Relaxed structures: P42/mnm RuO2(100) on Im-3m Ta(110)

6 cells of RuO2(100) on 11 of Ta(110), with [01-1] along [1-13]; the film is strained by +1.4% and −0.2% in the plane and −0.7% along its normal. The learned potential PET-MAD placed the film on the substrate, for up to three pairs of terminations. DFT then relaxed up to 6 Å on each side of the interface, with the rest of the substrate held and the rest of the film rigid, and the same atoms of each slab alone.

The interface (72 O, 36 Ru and 55 Ta atoms), relaxed in r2SCAN+rVV10:
163
Lattice="0.9509 5.3791 0 -15.2144 2.6896 0 0 0 38.4" pbc="T T F"
Ta -12.361 2.687 7.46
Ta -9.508 2.687 7.46
Ta -6.656 2.687 7.46
Ta -3.803 2.687 7.46
Ta -0.95 2.687 7.46
Ta -13.312 5.377 7.46
Ta -10.459 5.377 7.46
Ta -7.607 5.377 7.46
Ta -4.754 5.377 7.46
Ta -1.901 5.377 7.46
Ta 0.952 5.377 7.46
Ta -4.754 1.344 9.665
Ta -1.902 1.344 9.665
Ta -14.263 4.034 9.665
Ta -11.411 4.034 9.665
Ta -8.558 4.034 9.665
Ta -5.705 4.034 9.665
Ta -2.852 4.034 9.665
Ta 0 4.034 9.665
Ta -12.361 6.723 9.665
Ta -9.509 6.723 9.665
Ta -6.656 6.723 9.665
Ta 0 0 12.03
Ta -12.362 2.69 12.03
Ta -9.509 2.69 12.03
Ta -6.656 2.69 12.03
Ta -3.804 2.69 12.03
Ta -0.951 2.69 12.03
Ta -13.313 5.379 12.03
Ta -10.46 5.379 12.03
Ta -7.607 5.379 12.03
Ta -4.755 5.379 12.03
Ta -1.902 5.379 12.03
Ta -5.744 3.973 14.243
Ta -11.396 4.05 14.29
Ta -14.272 4.06 14.271
Ta -9.489 6.734 14.278
Ta -6.693 6.674 14.306
Ta -12.367 6.792 14.302
Ta -4.761 1.345 14.366
Ta -8.565 3.995 14.415
Ta -2.902 4.076 14.392
Ta -1.932 1.358 14.468
Ta -0.07 4.021 14.453
Ta -4.825 5.16 16.508
Ta -13.386 5.593 16.482
O -1.789 1.516 16.644
Ta -6.621 2.505 16.633
Ta -12.577 2.968 16.558
Ta -10.521 5.487 16.619
Ta -0.191 0.165 16.675
Ta -9.594 2.576 16.768
Ta -3.587 2.629 16.75
Ta -2.128 5.261 17.006
Ta -7.735 5.115 17.147
O -5.179 3.44 17.59
Ta -0.656 2.97 17.677
O -10.333 7.338 17.656
O -12.027 4.595 17.772
O -6.111 6.142 17.884
O -14.09 6.739 18.048
Ru -7.981 2.59 18.733
Ru -9.734 4.526 18.871
Ru -4.181 5.663 18.906
Ru -11.928 6.595 18.9
Ru -14.951 3.493 19.092
Ru -2.525 3.543 19.139
O -2.224 5.465 19.133
O -7.82 4.482 19.23
O -5.702 1.948 19.646
O -0.356 2.611 19.623
O -13.194 3.01 19.674
O -10.272 6.184 19.824
O -3.117 2.245 20.324
O -10.664 3.525 20.306
O -5.216 4.591 20.263
O 0.066 5.362 20.327
O -12.954 5.762 20.261
O -7.51 6.814 20.27
Ru -2.591 0.541 21.131
Ru -10.198 1.829 21.134
Ru -4.859 2.792 21.09
Ru 0.57 3.614 21.148
Ru -12.393 4.056 21.128
Ru -6.968 5.085 21.067
O -4.354 1.018 21.936
O -6.577 3.307 21.913
O -1.181 4.122 21.937
O -8.718 5.469 21.939
O -11.916 2.345 22.002
O -14.146 4.565 21.968
O -1.654 1.43 22.514
O -9.239 2.805 22.469
O -3.859 3.713 22.472
O -11.445 5.042 22.463
O -6.058 5.965 22.476
O -13.672 7.272 22.474
Ru 0.088 0.931 23.331
Ru -7.518 2.303 23.316
Ru -2.143 3.181 23.324
Ru -9.729 4.528 23.317
Ru -4.35 5.431 23.325
Ru -11.96 6.761 23.327
O -5.801 1.768 24.189
O -0.412 2.665 24.189
O -13.408 3.113 24.189
O -8.02 4.01 24.189
O -2.631 4.906 24.189
O -10.239 6.251 24.189
O -3.11 2.218 24.67
O -10.717 3.563 24.67
O -5.329 4.46 24.67
O 0.06 5.356 24.67
O -12.936 5.804 24.67
O -7.547 6.701 24.67
Ru -2.599 0.492 25.541
Ru -10.207 1.837 25.541
Ru -4.818 2.734 25.541
Ru 0.57 3.63 25.541
Ru -12.425 4.078 25.541
Ru -7.037 4.975 25.541
O -4.315 1.014 26.399
O -11.922 2.359 26.399
O -6.534 3.255 26.399
O -1.145 4.152 26.399
O -14.141 4.6 26.399
O -8.753 5.497 26.399
O -1.621 1.464 26.904
O -9.228 2.809 26.904
O -3.84 3.706 26.904
O -11.447 5.051 26.904
O -6.059 5.947 26.904
O -13.666 7.292 26.904
Ru 0.098 0.948 27.767
Ru -7.509 2.293 27.767
Ru -2.12 3.19 27.767
Ru -9.728 4.535 27.767
Ru -4.339 5.431 27.767
Ru -11.946 6.776 27.767
O -5.793 1.773 28.631
O -0.404 2.669 28.631
O -13.4 3.118 28.631
O -8.011 4.014 28.631
O -2.623 4.911 28.631
O -10.23 6.255 28.631
O -3.075 2.241 29.153
O -10.682 3.586 29.153
O -5.294 4.482 29.153
O 0.095 5.379 29.153
O -12.901 5.827 29.153
O -7.513 6.723 29.153
Ru -4.872 2.682 29.996
Ru 0.516 3.579 29.996
Ru -12.479 4.027 29.996
Ru -7.091 4.924 29.996
Ru -1.702 5.82 29.996
Ru -9.31 7.165 29.996
O -4.171 1.158 30.904
O -11.778 2.503 30.904
O -6.39 3.4 30.904
O -1.001 4.296 30.904
O -13.997 4.744 30.904
O -8.609 5.641 30.904

The strained slab of P42/mnm RuO2(100) alone (72 O and 36 Ru atoms), relaxed in r2SCAN+rVV10:
108
Lattice="0.9509 5.3791 0 -15.2144 2.6896 0 0 0 26.88" pbc="T T F"
O -1.525 1.649 6.961
O -9.133 2.994 6.961
O -3.744 3.89 6.961
O -11.351 5.235 6.961
O -5.963 6.131 6.961
O -13.57 7.476 6.961
Ru -0.026 0.915 7.89
Ru -7.634 2.26 7.89
Ru -2.245 3.156 7.89
Ru -9.852 4.501 7.89
Ru -4.464 5.398 7.89
Ru -12.071 6.742 7.89
O -5.834 1.823 8.727
O -0.446 2.719 8.727
O -13.441 3.168 8.727
O -8.053 4.064 8.727
O -2.665 4.961 8.727
O -10.272 6.305 8.727
O -3.167 2.245 9.254
O -10.775 3.589 9.254
O -5.386 4.486 9.254
O 0.002 5.382 9.254
O -12.993 5.83 9.254
O -7.605 6.727 9.254
Ru -2.663 0.524 10.11
Ru -10.271 1.868 10.11
Ru -4.882 2.765 10.11
Ru 0.506 3.661 10.11
Ru -12.489 4.11 10.11
Ru -7.101 5.006 10.11
O -4.388 1.035 10.973
O -11.995 2.38 10.973
O -6.607 3.276 10.973
O -1.218 4.173 10.973
O -14.214 4.621 10.973
O -8.825 5.518 10.973
O -1.695 1.482 11.472
O -9.302 2.827 11.472
O -3.914 3.723 11.472
O -11.521 5.068 11.472
O -6.133 5.965 11.472
O -13.74 7.309 11.472
Ru 0.019 0.96 12.337
Ru -7.588 2.305 12.337
Ru -2.2 3.202 12.337
Ru -9.807 4.546 12.337
Ru -4.418 5.443 12.337
Ru -12.026 6.788 12.337
O -5.869 1.787 13.198
O -0.481 2.684 13.198
O -13.476 3.132 13.198
O -8.088 4.029 13.198
O -2.7 4.925 13.198
O -10.307 6.27 13.198
O -3.178 2.237 13.678
O -10.785 3.582 13.678
O -5.397 4.479 13.678
O -0.008 5.375 13.678
O -13.004 5.823 13.678
O -7.615 6.72 13.678
Ru -2.668 0.511 14.549
Ru -10.275 1.856 14.549
Ru -4.886 2.752 14.549
Ru 0.502 3.649 14.549
Ru -12.494 4.097 14.549
Ru -7.105 4.994 14.549
O -4.383 1.033 15.408
O -11.991 2.378 15.408
O -6.602 3.274 15.408
O -1.214 4.171 15.408
O -14.209 4.619 15.408
O -8.821 5.516 15.408
O -1.689 1.483 15.912
O -9.297 2.828 15.912
O -3.908 3.725 15.912
O -11.515 5.07 15.912
O -6.127 5.966 15.912
O -13.734 7.311 15.912
Ru 0.03 0.967 16.775
Ru -7.577 2.312 16.775
Ru -2.189 3.209 16.775
Ru -9.796 4.553 16.775
Ru -4.407 5.45 16.775
Ru -12.015 6.795 16.775
O -5.861 1.792 17.639
O -0.472 2.688 17.639
O -13.468 3.136 17.639
O -8.08 4.033 17.639
O -2.691 4.929 17.639
O -10.298 6.274 17.639
O -3.143 2.26 18.161
O -10.75 3.605 18.161
O -5.362 4.501 18.161
O 0.027 5.398 18.161
O -12.969 5.846 18.161
O -7.581 6.742 18.161
Ru -4.94 2.701 19.004
Ru 0.448 3.598 19.004
Ru -12.547 4.046 19.004
Ru -7.159 4.943 19.004
Ru -1.77 5.839 19.004
Ru -9.378 7.184 19.004
O -4.239 1.177 19.912
O -11.846 2.522 19.912
O -6.458 3.418 19.912
O -1.069 4.315 19.912
O -14.065 4.763 19.912
O -8.677 5.66 19.912
